Relaxed structures from a DFT study of these cases:
- tricarbonyl(trimethylenemethane)ruthenium adsorbed on a full inhibitor layer of 3-hexyne (bound by hexyne + H* → C6H11*; 2.8 per nm²) on Cu2O(100) with 5.6 bridging OH per nm² (a model of copper's native oxide)
- the reaction Ru(tmm)(CO)3 → Ru(tmm)(CO)2* + CO (Ru(tmm)(CO)3 = tricarbonyl(trimethylenemethane)ruthenium) at a full inhibitor layer of 3-hexyne (bound by hexyne + H* → C6H11*; 2.8 per nm²) on Cu2O(100) with 5.6 bridging OH per nm² (a model of copper's native oxide)
- the reaction O-H* + Ru(tmm)(CO)3 → O-Ru(CO)3(tmm·H)* (Ru(tmm)(CO)3 = tricarbonyl(trimethylenemethane)ruthenium) at a full inhibitor layer of 3-hexyne (bound by hexyne + H* → C6H11*; 2.8 per nm²) on Cu2O(100) with 5.6 bridging OH per nm² (a model of copper's native oxide)
- tricarbonyl(trimethylenemethane)ruthenium adsorbed on a full inhibitor layer of 3-hexyne (bound by hexyne + H* → C6H11*; 2.8 per nm²), less one molecule per cell, on Cu2O(100) with 5.6 bridging OH per nm² (a model of copper's native oxide)
- the reaction O-H* + Ru(tmm)(CO)3 → O-Ru(CO)3(tmm·H)* (Ru(tmm)(CO)3 = tricarbonyl(trimethylenemethane)ruthenium) at a full inhibitor layer of 3-hexyne (bound by hexyne + H* → C6H11*; 2.8 per nm²), less one molecule per cell, on Cu2O(100) with 5.6 bridging OH per nm² (a model of copper's native oxide)
- the reaction Ru(tmm)(CO)3 → Ru(tmm)(CO)2* + CO (Ru(tmm)(CO)3 = tricarbonyl(trimethylenemethane)ruthenium) at a full inhibitor layer of 3-hexyne (bound by hexyne + H* → C6H11*; 2.8 per nm²), less one molecule per cell, on Cu2O(100) with 5.6 bridging OH per nm² (a model of copper's native oxide)

They can include metastable forms and reference structures, such as a clean host or a free molecule. Learned potentials proposed many of the starting structures, and made any amorphous part.

A slab (C31Cu64H62O43Ru), relaxed in r2SCAN+rVV10 with the first 56 atoms held:
201
Lattice="11.9648 0 0 0 11.9648 0 0 0 30" pbc="T T F"
H 2.984 0.804 6.008
H 8.967 0.816 6.012
H 5.975 3.802 6.002
H 11.955 3.81 6.005
H 2.991 6.791 6.003
H 8.97 6.787 6
H 5.982 9.79 6.003
H 11.963 9.783 6.015
O 5.976 2.989 6.521
O 11.957 2.994 6.521
O 2.989 5.976 6.522
O 8.971 5.975 6.521
O 5.98 8.975 6.521
O 11.962 8.967 6.53
O 2.984 11.954 6.526
O 8.966 11.963 6.525
Cu 1.565 0.014 7.71
Cu 4.402 0.014 7.711
Cu 7.549 0.019 7.712
Cu 10.384 0.017 7.71
Cu 1.411 3.013 7.706
Cu 4.558 3.011 7.706
Cu 7.394 3.013 7.707
Cu 10.54 3.014 7.707
Cu 1.57 6.001 7.707
Cu 4.406 5.999 7.709
Cu 7.552 5.999 7.706
Cu 10.388 6.001 7.708
Cu 1.416 8.988 7.714
Cu 4.563 8.997 7.707
Cu 7.397 8.995 7.708
Cu 10.542 8.988 7.713
O 5.975 0.001 8.656
O 2.984 2.989 8.651
O 8.967 2.991 8.653
O 5.98 5.982 8.652
O 11.962 5.983 8.652
O 2.992 8.972 8.655
O 8.968 8.971 8.656
O 11.957 11.963 8.655
Cu 2.983 1.487 9.713
Cu 5.978 1.505 9.71
Cu 8.969 1.488 9.714
Cu 11.959 1.503 9.708
Cu 2.985 4.491 9.708
Cu 5.98 4.481 9.716
Cu 8.97 4.493 9.71
Cu 11.96 4.482 9.714
Cu 2.989 7.469 9.715
Cu 5.978 7.486 9.708
Cu 8.969 7.469 9.718
Cu 11.961 7.485 9.71
Cu 2.986 10.476 9.71
Cu 5.977 10.463 9.717
Cu 8.969 10.476 9.71
Cu 11.958 10.46 9.715
O 2.842 0.003 10.804
O 0.08 2.987 10.784
O 5.857 2.988 10.775
O 2.909 5.984 10.791
O 9.082 5.973 10.795
O 0.13 8.972 10.806
O 5.768 8.969 10.77
O 9.166 11.962 10.769
Cu 7.381 8.872 11.646
Cu 7.447 3.025 11.701
Cu 7.553 11.913 11.66
Cu 10.509 3.027 11.785
Cu 7.534 5.926 11.801
Cu 4.409 5.977 11.836
Cu 10.517 8.867 11.753
Cu 4.402 11.95 11.752
Cu 4.403 2.997 11.907
Cu 10.563 5.948 11.914
Cu 4.337 9.051 11.947
Cu 10.63 11.94 11.907
Cu 1.437 0.018 11.987
Cu 1.492 3.07 11.953
Cu 1.497 6.002 11.956
Cu 1.486 9.073 12.064
O 8.908 8.701 12.639
O 5.991 11.9 12.642
O 8.953 3.069 12.749
O 5.967 5.91 12.787
O 2.962 3.135 13.049
O 0.061 5.978 13.076
O 2.952 9.147 13.188
O 0.04 11.892 13.163
Cu 8.889 10.336 13.51
Cu 8.962 1.427 13.588
Cu 6.256 1.499 13.565
Cu 6.22 10.328 13.598
Cu 6.127 4.35 13.732
Cu 6.171 7.472 13.718
Cu 8.805 7.254 13.83
Cu 11.462 10.19 13.814
Cu 11.621 4.324 13.854
Cu 8.996 4.547 13.865
Cu 11.382 7.513 13.906
Cu 3.354 4.665 14.02
Cu 3.432 7.535 13.97
Cu 11.636 1.5 14.109
Cu 2.672 1.732 14.182
Cu 3.8 10.381 14.344
O 8.95 11.837 14.604
O 6.3 2.857 14.8
O 6.624 8.925 14.757
O 11.102 2.996 14.991
O 10.622 8.875 14.976
H 4.878 0.53 15.091
O 8.93 5.912 15.153
O 3.616 6.111 15.18
H 8.182 11.846 15.187
H 7.129 2.931 15.291
H 1.011 7.423 15.295
H 1.371 9.145 15.355
O 2.39 0.615 15.603
H 1.104 4.747 15.623
H 6.099 8.93 15.567
C 4.571 11.627 15.691
H 3.574 3.441 15.918
C 11.672 0.519 16.045
C 1.193 8.264 15.978
O 11.928 11.359 15.98
H 11.497 5.51 16.055
C 3.229 11.749 16.122
H 6.611 11.203 16.162
H 8.565 3.74 16.281
C 8.213 5.751 16.305
H 4.284 8.301 16.3
C 10.757 9.006 16.33
H 5.217 3.782 16.388
C 0.472 5.105 16.442
H 8.121 7.851 16.363
C 3.935 6.258 16.489
H 2.112 8.031 16.514
H 8.954 10.042 16.586
C 5.645 11.193 16.677
C 9.272 1.684 16.828
C 4.204 3.736 16.767
C 8.038 4.523 16.82
O 8.176 1.345 16.894
H 1.925 2.859 16.879
H 1.016 5.926 16.915
C 7.737 7.016 16.949
H 6.643 7.057 16.879
H 1.91 10.315 16.933
Ru 11.103 2.151 16.976
C 4.293 7.456 16.993
C 0.054 8.48 16.951
H 5.51 10.157 17.006
C 9.84 9.641 17.072
C 2.725 10.939 17.29
C 3.775 5.053 17.373
H 4.137 2.93 17.502
C 0.255 4.075 17.488
H 11.799 7.552 17.495
H 5.704 1.182 17.6
C 1.132 2.972 17.602
H 3.513 10.27 17.632
H 2.732 4.989 17.696
H 0.367 9.188 17.726
H 6.622 3.276 17.77
C 5.706 0.136 17.905
C 7.232 4.145 18.027
H 10.292 4.854 17.999
H 1.323 0.381 18.103
C 11.041 4.111 18.244
H 6.519 4.945 18.241
H 4.347 5.231 18.286
C 8.171 7.182 18.401
C 4.543 7.745 18.447
C 2.188 11.785 18.439
H 9.254 7.069 18.496
H 5.104 8.682 18.535
C 10.052 9.924 18.533
H 6.604 11.922 18.493
H 1.335 2.545 18.577
H 4.846 11.935 18.553
C 11.117 1.39 18.662
H 10.981 10.499 18.662
H 8.78 11.668 18.693
H 2.922 0.535 18.812
H 7.909 8.176 18.76
H 5.197 6.984 18.887
H 2.601 8.622 18.907
H 7.699 6.46 19.063
H 10.218 8.998 19.096
H 7.966 10.163 19.09
H 8.635 2.922 19.167
C 8.913 10.7 19.176
H 11.018 3.736 19.26
C 7.985 3.785 19.313
H 2.715 6.905 19.274
C 3.267 7.847 19.291
H 1.881 11.145 19.27
O 11.143 0.985 19.738
H 8.605 4.607 19.673
H 7.272 3.529 20.1
H 9.104 10.882 20.235
H 3.499 8.085 20.332

A slab (C31Cu64H62O43Ru), relaxed in r2SCAN+rVV10 with the first 56 atoms held:
201
Lattice="11.9648 0 0 0 11.9648 0 0 0 30" pbc="T T F"
H 2.984 0.804 6.008
H 8.967 0.816 6.012
H 5.975 3.802 6.002
H 11.955 3.81 6.005
H 2.991 6.791 6.003
H 8.97 6.787 6
H 5.982 9.79 6.003
H 11.963 9.783 6.015
O 5.976 2.989 6.521
O 11.957 2.994 6.521
O 2.989 5.976 6.522
O 8.971 5.975 6.521
O 5.98 8.975 6.521
O 11.962 8.967 6.53
O 2.984 11.954 6.526
O 8.966 11.963 6.525
Cu 1.565 0.014 7.71
Cu 4.402 0.014 7.711
Cu 7.549 0.019 7.712
Cu 10.384 0.017 7.71
Cu 1.411 3.013 7.706
Cu 4.558 3.011 7.706
Cu 7.394 3.013 7.707
Cu 10.54 3.014 7.707
Cu 1.57 6.001 7.707
Cu 4.406 5.999 7.709
Cu 7.552 5.999 7.706
Cu 10.388 6.001 7.708
Cu 1.416 8.988 7.714
Cu 4.563 8.997 7.707
Cu 7.397 8.995 7.708
Cu 10.542 8.988 7.713
O 5.975 0.001 8.656
O 2.984 2.989 8.651
O 8.967 2.991 8.653
O 5.98 5.982 8.652
O 11.962 5.983 8.652
O 2.992 8.972 8.655
O 8.968 8.971 8.656
O 11.957 11.963 8.655
Cu 2.983 1.487 9.713
Cu 5.978 1.505 9.71
Cu 8.969 1.488 9.714
Cu 11.959 1.503 9.708
Cu 2.985 4.491 9.708
Cu 5.98 4.481 9.716
Cu 8.97 4.493 9.71
Cu 11.96 4.482 9.714
Cu 2.989 7.469 9.715
Cu 5.978 7.486 9.708
Cu 8.969 7.469 9.718
Cu 11.961 7.485 9.71
Cu 2.986 10.476 9.71
Cu 5.977 10.463 9.717
Cu 8.969 10.476 9.71
Cu 11.958 10.46 9.715
O 2.841 0.003 10.805
O 0.075 2.986 10.785
O 5.862 2.989 10.775
O 2.909 5.983 10.79
O 9.086 5.973 10.796
O 0.13 8.972 10.806
O 5.764 8.969 10.769
O 9.166 11.963 10.769
Cu 7.376 8.871 11.646
Cu 7.451 3.029 11.703
Cu 7.553 11.913 11.659
Cu 10.508 3.029 11.79
Cu 7.537 5.93 11.801
Cu 4.408 5.98 11.836
Cu 10.516 8.86 11.75
Cu 4.403 11.947 11.751
Cu 4.403 2.991 11.902
Cu 1.492 3.06 11.948
Cu 10.566 5.94 11.916
Cu 4.333 9.051 11.947
Cu 10.631 11.945 11.907
Cu 1.438 0.023 11.991
Cu 1.503 5.99 11.963
Cu 1.481 9.074 12.068
O 8.906 8.693 12.633
O 5.991 11.897 12.641
O 8.954 3.078 12.756
O 5.967 5.923 12.784
O 2.962 3.119 13.044
O 0.065 5.96 13.079
O 2.948 9.149 13.189
O 0.039 11.898 13.167
Cu 8.888 10.33 13.5
Cu 8.962 1.431 13.585
Cu 6.252 1.498 13.56
Cu 6.214 10.328 13.603
Cu 6.117 4.36 13.723
Cu 6.168 7.479 13.724
Cu 8.807 7.253 13.833
Cu 11.465 10.192 13.81
Cu 11.63 4.317 13.879
Cu 9.003 4.56 13.867
Cu 11.389 7.5 13.902
Cu 3.335 4.663 14.001
Cu 3.415 7.531 13.966
Cu 11.631 1.504 14.119
Cu 2.653 1.723 14.182
Cu 3.792 10.385 14.346
O 8.944 11.833 14.588
O 6.288 2.863 14.787
O 6.608 8.93 14.771
O 11.096 2.993 15.011
O 10.628 8.867 14.962
H 4.855 0.541 15.097
O 8.938 5.92 15.164
O 3.583 6.103 15.173
H 8.175 11.839 15.169
H 7.112 2.942 15.285
H 0.991 7.384 15.328
H 1.367 9.103 15.362
O 2.369 0.615 15.612
H 6.072 8.934 15.573
H 1.095 4.734 15.7
C 4.554 11.634 15.695
H 3.447 3.432 15.918
C 1.176 8.234 15.998
O 11.912 11.35 15.986
C 11.654 0.51 16.055
H 11.475 5.485 16.097
C 3.211 11.75 16.128
H 6.595 11.217 16.174
H 5.121 3.733 16.306
H 8.545 3.735 16.261
C 8.197 5.748 16.299
H 4.268 8.285 16.299
C 10.742 8.996 16.318
H 8.092 7.848 16.376
C 0.444 5.087 16.505
C 3.912 6.243 16.48
H 2.089 8.002 16.543
H 8.932 10.023 16.547
C 4.126 3.711 16.734
C 5.627 11.21 16.686
C 9.243 1.672 16.808
C 8.009 4.515 16.796
O 8.143 1.341 16.856
H 6.621 7.039 16.888
H 1.905 10.298 16.924
Ru 11.07 2.133 16.993
H 1.897 2.839 16.985
H 0.969 5.911 16.993
C 7.715 7.005 16.953
C 4.278 7.437 16.987
C 0.032 8.476 16.958
C 9.812 9.626 17.046
H 5.493 10.177 17.024
C 2.709 10.93 17.29
C 3.751 5.035 17.361
H 4.079 2.906 17.471
C 0.206 4.053 17.545
H 11.767 7.561 17.52
H 5.696 1.21 17.581
H 3.504 10.268 17.633
C 1.082 2.952 17.682
H 6.55 3.28 17.695
H 2.717 4.994 17.717
H 0.343 9.199 17.721
C 5.68 0.168 17.902
C 7.173 4.132 17.98
H 10.228 4.824 18.01
H 1.285 0.348 18.11
H 6.474 4.944 18.192
C 10.973 4.082 18.271
H 4.354 5.193 18.257
C 8.154 7.154 18.407
C 4.533 7.72 18.442
C 2.156 11.76 18.443
H 4.807 0.024 18.536
H 9.237 7.049 18.495
H 5.103 8.651 18.532
C 10 9.91 18.509
H 6.566 11.954 18.508
H 8.722 11.65 18.649
C 11.058 1.36 18.672
H 1.253 2.522 18.662
H 10.924 10.49 18.653
H 2.88 0.516 18.825
H 7.883 8.14 18.783
H 5.18 6.951 18.879
H 2.6 8.613 18.909
H 7.901 10.143 19.014
H 8.531 2.865 19.13
H 7.69 6.417 19.059
H 10.162 8.985 19.074
C 8.845 10.68 19.13
C 7.891 3.736 19.276
H 10.926 3.703 19.284
H 2.698 6.894 19.268
C 3.259 7.83 19.288
H 1.856 11.11 19.268
O 11.074 0.939 19.742
H 8.513 4.541 19.665
H 7.154 3.477 20.041
H 9.008 10.855 20.194
H 3.494 8.06 20.33

A slab (C25Cu64H52O43Ru), relaxed in r2SCAN+rVV10 with the first 56 atoms held:
185
Lattice="11.9648 0 0 0 11.9648 0 0 0 30" pbc="T T F"
H 2.984 0.804 6.008
H 8.967 0.816 6.012
H 5.975 3.802 6.002
H 11.955 3.81 6.005
H 2.991 6.791 6.003
H 8.97 6.787 6
H 5.982 9.79 6.003
H 11.963 9.783 6.015
O 5.976 2.989 6.521
O 11.957 2.994 6.521
O 2.989 5.976 6.522
O 8.971 5.975 6.521
O 5.98 8.975 6.521
O 11.962 8.967 6.53
O 2.984 11.954 6.526
O 8.966 11.963 6.525
Cu 1.565 0.014 7.71
Cu 4.402 0.014 7.711
Cu 7.549 0.019 7.712
Cu 10.384 0.017 7.71
Cu 1.411 3.013 7.706
Cu 4.558 3.011 7.706
Cu 7.394 3.013 7.707
Cu 10.54 3.014 7.707
Cu 1.57 6.001 7.707
Cu 4.406 5.999 7.709
Cu 7.552 5.999 7.706
Cu 10.388 6.001 7.708
Cu 1.416 8.988 7.714
Cu 4.563 8.997 7.707
Cu 7.397 8.995 7.708
Cu 10.542 8.988 7.713
O 5.975 0.001 8.656
O 2.984 2.989 8.651
O 8.967 2.991 8.653
O 5.98 5.982 8.652
O 11.962 5.983 8.652
O 2.992 8.972 8.655
O 8.968 8.971 8.656
O 11.957 11.963 8.655
Cu 2.983 1.487 9.713
Cu 5.978 1.505 9.71
Cu 8.969 1.488 9.714
Cu 11.959 1.503 9.708
Cu 2.985 4.491 9.708
Cu 5.98 4.481 9.716
Cu 8.97 4.493 9.71
Cu 11.96 4.482 9.714
Cu 2.989 7.469 9.715
Cu 5.978 7.486 9.708
Cu 8.969 7.469 9.718
Cu 11.961 7.485 9.71
Cu 2.986 10.476 9.71
Cu 5.977 10.463 9.717
Cu 8.969 10.476 9.71
Cu 11.958 10.46 9.715
O 2.943 0.003 10.812
O 5.963 2.987 10.776
O 11.963 2.988 10.783
O 2.992 5.983 10.787
O 9.03 5.979 10.793
O 0.093 8.967 10.792
O 5.908 8.967 10.794
O 8.941 11.962 10.785
Cu 1.502 3.028 11.837
Cu 7.454 2.988 11.837
Cu 10.455 2.975 11.832
Cu 7.513 5.954 11.836
Cu 7.445 8.922 11.808
Cu 7.429 11.92 11.839
Cu 10.441 11.905 11.849
Cu 1.45 0.002 11.886
Cu 4.502 2.953 11.877
Cu 1.538 5.924 11.897
Cu 10.527 5.948 11.875
Cu 4.481 5.973 11.852
Cu 10.555 8.921 11.852
Cu 4.449 9.055 11.923
Cu 4.45 11.947 11.857
Cu 1.521 9.073 11.955
O 8.987 8.914 12.808
O 8.951 3.002 12.887
O 3 3.068 12.91
O 5.994 5.899 12.878
O 5.939 11.896 12.924
O 11.918 11.86 12.944
O 0.054 5.865 12.962
O 2.993 9.223 13.05
Cu 0.175 7.546 13.735
Cu 8.888 10.503 13.734
Cu 8.864 1.386 13.765
Cu 6.065 1.532 13.823
Cu 11.607 1.496 13.831
Cu 6.016 4.331 13.845
Cu 8.969 4.568 13.845
Cu 9.063 7.383 13.821
Cu 6.078 7.463 13.825
Cu 11.749 4.313 13.909
Cu 3.112 4.628 13.874
Cu 3.017 7.589 13.89
Cu 6.02 10.295 13.854
Cu 11.837 10.289 13.905
Cu 2.345 1.827 14.064
Cu 3.389 10.501 14.363
O 8.755 11.914 14.934
O 5.972 2.92 15.048
O 11.351 2.903 15.041
O 9.091 5.976 15.027
O 3.097 6.101 15.003
O 6.233 8.855 15.019
O 0.116 8.874 15.086
H 4.146 0.619 15.421
O 1.626 0.824 15.423
H 8.272 6.072 15.529
H 9.531 11.945 15.509
H 6.754 2.909 15.618
H 0.043 2.782 15.739
H 5.503 8.782 15.651
H 9.762 9.798 15.745
C 3.686 11.703 15.894
C 11.235 8.365 16.046
H 8.924 2.664 16.129
H 1.686 4.083 16.121
H 6.486 11.092 16.13
C 2.289 11.902 16.073
H 0.731 6.838 16.219
H 4.217 4.195 16.34
C 3.429 6.156 16.324
H 3.423 8.229 16.338
C 10.039 8.909 16.309
H 11.498 11.618 16.371
O 6.625 5.696 16.599
H 11.078 6.347 16.701
H 6.057 0.683 16.83
C 11.802 7.164 16.759
H 8.063 8.343 16.804
H 1.475 10.078 16.791
C 3.546 4.804 16.961
C 3.577 7.335 16.951
C 5.973 11.567 16.97
H 8.278 1.243 17.111
C 8.706 2.239 17.106
C 2.196 4.094 17.09
C 1.502 11.128 17.103
C 4.508 11.172 17.067
H 10.083 4.482 17.183
H 4.414 10.087 17.173
C 7.026 4.913 17.339
C 9.035 8.432 17.308
C 0.091 11.654 17.312
H 2.33 3.06 17.414
H 0.097 0.727 17.652
H 9.294 7.432 17.67
H 1.545 4.606 17.802
H 4.018 4.896 17.942
H 6.51 11.297 17.883
H 11.522 11.045 18.042
H 2.063 11.144 18.044
H 4.111 11.591 18.001
H 8.657 10.402 18.126
C 9.528 2.656 18.199
C 9.912 4.032 18.154
C 0.205 7.448 18.216
H 5.686 8.687 18.165
H 0.879 8.304 18.285
C 3.834 7.555 18.414
C 8.879 9.395 18.489
Ru 7.732 3.65 18.563
H 5.934 7.013 18.631
H 0.715 6.592 18.663
H 3.204 8.386 18.75
C 6.086 2.705 18.84
H 11.286 7.669 18.815
C 5.287 7.877 18.78
O 5.097 2.154 19.01
H 10.444 4.461 18.995
H 3.504 6.689 18.995
H 9.798 9.453 19.076
H 8.066 9.088 19.152
H 8.729 1.153 19.54
C 9.14 2.153 19.478
H 5.367 8.182 19.827
C 7.592 4.784 20.099
H 9.649 2.518 20.362
O 7.548 5.463 21.018

A slab (C25Cu64H52O43Ru), relaxed in r2SCAN+rVV10 with the first 56 atoms held:
185
Lattice="11.9648 0 0 0 11.9648 0 0 0 30" pbc="T T F"
H 2.984 0.804 6.008
H 8.967 0.816 6.012
H 5.975 3.802 6.002
H 11.955 3.81 6.005
H 2.991 6.791 6.003
H 8.97 6.787 6
H 5.982 9.79 6.003
H 11.963 9.783 6.015
O 5.976 2.989 6.521
O 11.957 2.994 6.521
O 2.989 5.976 6.522
O 8.971 5.975 6.521
O 5.98 8.975 6.521
O 11.962 8.967 6.53
O 2.984 11.954 6.526
O 8.966 11.963 6.525
Cu 1.565 0.014 7.71
Cu 4.402 0.014 7.711
Cu 7.549 0.019 7.712
Cu 10.384 0.017 7.71
Cu 1.411 3.013 7.706
Cu 4.558 3.011 7.706
Cu 7.394 3.013 7.707
Cu 10.54 3.014 7.707
Cu 1.57 6.001 7.707
Cu 4.406 5.999 7.709
Cu 7.552 5.999 7.706
Cu 10.388 6.001 7.708
Cu 1.416 8.988 7.714
Cu 4.563 8.997 7.707
Cu 7.397 8.995 7.708
Cu 10.542 8.988 7.713
O 5.975 0.001 8.656
O 2.984 2.989 8.651
O 8.967 2.991 8.653
O 5.98 5.982 8.652
O 11.962 5.983 8.652
O 2.992 8.972 8.655
O 8.968 8.971 8.656
O 11.957 11.963 8.655
Cu 2.983 1.487 9.713
Cu 5.978 1.505 9.71
Cu 8.969 1.488 9.714
Cu 11.959 1.503 9.708
Cu 2.985 4.491 9.708
Cu 5.98 4.481 9.716
Cu 8.97 4.493 9.71
Cu 11.96 4.482 9.714
Cu 2.989 7.469 9.715
Cu 5.978 7.486 9.708
Cu 8.969 7.469 9.718
Cu 11.961 7.485 9.71
Cu 2.986 10.476 9.71
Cu 5.977 10.463 9.717
Cu 8.969 10.476 9.71
Cu 11.958 10.46 9.715
O 2.959 0.002 10.81
O 6.004 2.988 10.777
O 11.949 2.988 10.781
O 2.989 5.983 10.79
O 9.028 5.978 10.795
O 0.068 8.968 10.795
O 5.914 8.967 10.791
O 8.924 11.962 10.784
Cu 1.503 3.043 11.807
Cu 10.454 2.982 11.848
Cu 7.448 8.911 11.805
Cu 7.417 11.927 11.842
Cu 10.424 11.905 11.842
Cu 4.53 2.979 11.857
Cu 7.484 2.998 11.857
Cu 1.533 5.959 11.906
Cu 4.472 5.98 11.871
Cu 7.52 5.951 11.853
Cu 10.525 5.962 11.879
Cu 10.529 8.918 11.851
Cu 1.51 9.033 11.938
Cu 4.456 9.006 11.919
Cu 4.454 11.94 11.87
Cu 1.464 11.962 11.875
O 8.975 8.891 12.826
O 8.97 3.013 12.928
O 3.014 3.102 12.86
O 5.995 5.904 12.886
O 5.938 11.906 12.941
O 11.918 11.862 12.911
O 0.049 5.911 12.98
O 2.987 9.11 13.028
Cu 8.853 10.507 13.708
Cu 8.889 1.392 13.796
Cu 6.119 1.537 13.84
Cu 11.643 1.491 13.811
Cu 9.051 7.355 13.838
Cu 6.072 10.295 13.849
Cu 11.84 4.323 13.901
Cu 6.063 4.35 13.859
Cu 3.006 4.64 13.869
Cu 9.078 4.571 13.889
Cu 6.171 7.446 13.851
Cu 0.138 7.535 13.857
Cu 2.909 7.499 13.907
Cu 11.861 10.3 13.878
Cu 2.38 1.857 14.022
Cu 3.389 10.451 14.262
O 8.694 11.902 14.924
O 6.037 2.936 15.048
O 11.476 2.899 15.029
O 6.363 8.864 15.007
O 2.903 6.047 15.079
O 9.173 5.981 15.073
O 0.157 8.934 15.107
H 4.208 0.6 15.158
O 1.719 0.87 15.424
H 10.045 6.03 15.487
H 9.634 9.517 15.511
H 6.794 2.951 15.649
H 9.405 11.871 15.578
H 0.193 2.74 15.695
H 5.673 8.775 15.678
C 3.785 11.709 15.709
C 2.423 11.957 16.037
H 4.43 4.184 16.147
H 8.692 2.381 16.184
C 11.38 8.656 16.236
H 1.885 3.918 16.309
C 3.539 6.093 16.288
H 3.553 8.168 16.295
H 5.677 10.904 16.311
H 0.085 5.93 16.375
C 10.095 9.007 16.36
H 11.652 11.647 16.533
O 6.836 5.862 16.711
C 4.739 11.211 16.785
C 3.815 4.739 16.867
C 3.845 7.273 16.855
H 1.699 10.166 16.911
H 10.364 3.899 16.967
H 1.261 8.008 17.059
H 7.834 10.376 17.059
C 8.473 2.076 17.205
C 2.557 3.926 17.174
C 1.717 11.232 17.158
H 5.434 1.226 17.292
H 7.837 1.206 17.317
C 11.805 6.421 17.327
C 0.196 7.903 17.277
H 8.477 7.972 17.262
H 4.342 10.32 17.283
H 2.819 2.891 17.405
C 7.334 5.082 17.38
C 0.309 11.743 17.426
H 10.743 6.279 17.538
C 9.195 8.76 17.526
H 0.317 0.831 17.716
C 5.051 0.34 17.805
H 4.411 4.841 17.773
C 8.412 10.016 17.914
C 10.175 3.579 17.985
H 2.012 4.343 18.022
H 0.409 5.908 18.105
H 5.322 8.188 18.091
H 2.333 11.317 18.059
C 9.479 2.349 18.184
C 4.469 7.502 18.195
H 9.086 10.818 18.227
H 11.806 11.167 18.226
H 0.019 8.35 18.26
H 4.161 0.648 18.359
H 9.763 8.39 18.386
H 5.8 0.013 18.533
Ru 8.024 3.779 18.615
H 4.888 6.574 18.59
H 10.874 3.914 18.742
H 7.719 9.813 18.735
H 3.047 9.016 18.849
C 3.488 8.086 19.215
C 6.298 3.267 19.253
H 2.668 7.388 19.4
C 9.124 2.048 19.534
H 8.491 1.191 19.728
O 5.286 2.96 19.691
C 8.374 5.061 19.982
H 3.981 8.298 20.167
H 9.8 2.335 20.33
O 8.633 5.834 20.787
